Relaxed crystal structures

Li2MnVO4 (Pc), relaxed in r2SCAN+U:
{"group": "Pc", "cell": {"a": 4.98, "b": 5.658, "c": 8.169, "beta": 128.09}, "sites": [["Li", "2a", 0, 0.1638, 0], ["Li", "2a", 0.2474, 0.3297, 0.7475], ["Mn", "2a", 0.7478, 0.3325, 0.2449], ["V", "2a", 0.4994, 0.1614, 0.5025], ["O", "2a", 0.1373, 0.1633, 0.5049], ["O", "2a", 0.36, 0.3235, 0.2677], ["O", "2a", 0.5869, 0.1394, -0.0132], ["O", "2a", 0.8279, 0.3208, 0.7288]]}

Li2MnVO4 (Imma), relaxed in r2SCAN+U:
{"group": "Imma", "cell": {"a": 5.893, "b": 5.928, "c": 8.557}, "sites": [["Li", "4a", 0, 0, 0], ["Li", "4c", 0.25, 0.25, 0.25], ["Mn", "4b", 0, 0, 0.5], ["V", "4d", 0.25, 0.25, 0.75], ["O", "8h", 0, -0.0172, 0.2468], ["O", "8i", 0.2476, 0.25, 0.5294]]}

LiNi2MnO4 (Cmce), relaxed in r2SCAN+U:
{"group": "Cmce", "cell": {"a": 8.286, "b": 5.903, "c": 5.91}, "sites": [["Mn", "4a", 0, 0, 0], ["Li", "4b", 0.5, 0, 0], ["Ni", "8e", 0.25, 0.2485, 0.25], ["O", "8d", 0.2366, 0, 0], ["O", "8f", 0, 0.2329, 0.2311]]}

LiNi2MnO4 (P1), relaxed in r2SCAN+U:
{"group": "P1", "cell": {"a": 5.934, "b": 5.942, "c": 5.074, "alpha": 89.9, "beta": 125.66, "gamma": 90.05}, "sites": [["Mn", "1a", 0, 0, 0], ["Mn", "1a", 0.4992, 0.5104, -0.0018], ["Ni", "1a", 0.4989, 0.0023, -0.0009], ["Li", "1a", -0.0003, 0.5107, 0.0005], ["Li", "1a", 0.5035, 0.7487, 0.4991], ["Ni", "1a", -0.0034, 0.2593, 0.4992], ["Ni", "1a", 0.497, 0.2602, 0.4987], ["Ni", "1a", 0.0006, 0.7519, 0.4992], ["O", "1a", 0.2353, 0.0107, 0.481], ["O", "1a", 0.7606, 0.0098, 0.519], ["O", "1a", 0.7347, 0.5026, 0.4682], ["O", "1a", 0.26, 0.5018, 0.528], ["O", "1a", 0.2654, 0.7426, -0.0059], ["O", "1a", 0.726, 0.269, -0.004], ["O", "1a", 0.2366, 0.2318, 0.0021], ["O", "1a", 0.7642, 0.7758, 0.0043]]}

LiNi2MnO4 (P1), relaxed in PBE+U:
{"group": "P1", "cell": {"a": 6.042, "b": 6.049, "c": 5.166, "alpha": 89.89, "beta": 125.68, "gamma": 90.04}, "sites": [["Mn", "1a", 0, 0, 0], ["Mn", "1a", 0.4985, 0.5094, -0.0031], ["Ni", "1a", 0.4988, 0.0015, -0.0015], ["Li", "1a", 0.0001, 0.512, 0.0004], ["Li", "1a", 0.5058, 0.7491, 0.4986], ["Ni", "1a", -0.0031, 0.2593, 0.4986], ["Ni", "1a", 0.4973, 0.2604, 0.4981], ["Ni", "1a", 0.0014, 0.7521, 0.4985], ["O", "1a", 0.2327, 0.0113, 0.4765], ["O", "1a", 0.7635, 0.0097, 0.5224], ["O", "1a", 0.7345, 0.5026, 0.4649], ["O", "1a", 0.2604, 0.5013, 0.5296], ["O", "1a", 0.2672, 0.7411, -0.0068], ["O", "1a", 0.7223, 0.2692, -0.0057], ["O", "1a", 0.2365, 0.2285, 0.0025], ["O", "1a", 0.7651, 0.7772, 0.0039]]}

LiNi2MnO4 (I4/mcm), relaxed in r2SCAN+U:
{"group": "I4/mcm", "cell": {"a": 5.814, "c": 8.399}, "sites": [["Mn", "4d", 0, 0.5, 0], ["Li", "4c", 0, 0, 0], ["Ni", "8e", 0.25, 0.25, 0.25], ["O", "4a", 0, 0, 0.25], ["O", "4b", 0, 0.5, 0.25], ["O", "8h", 0.2393, 0.7393, 0]]}
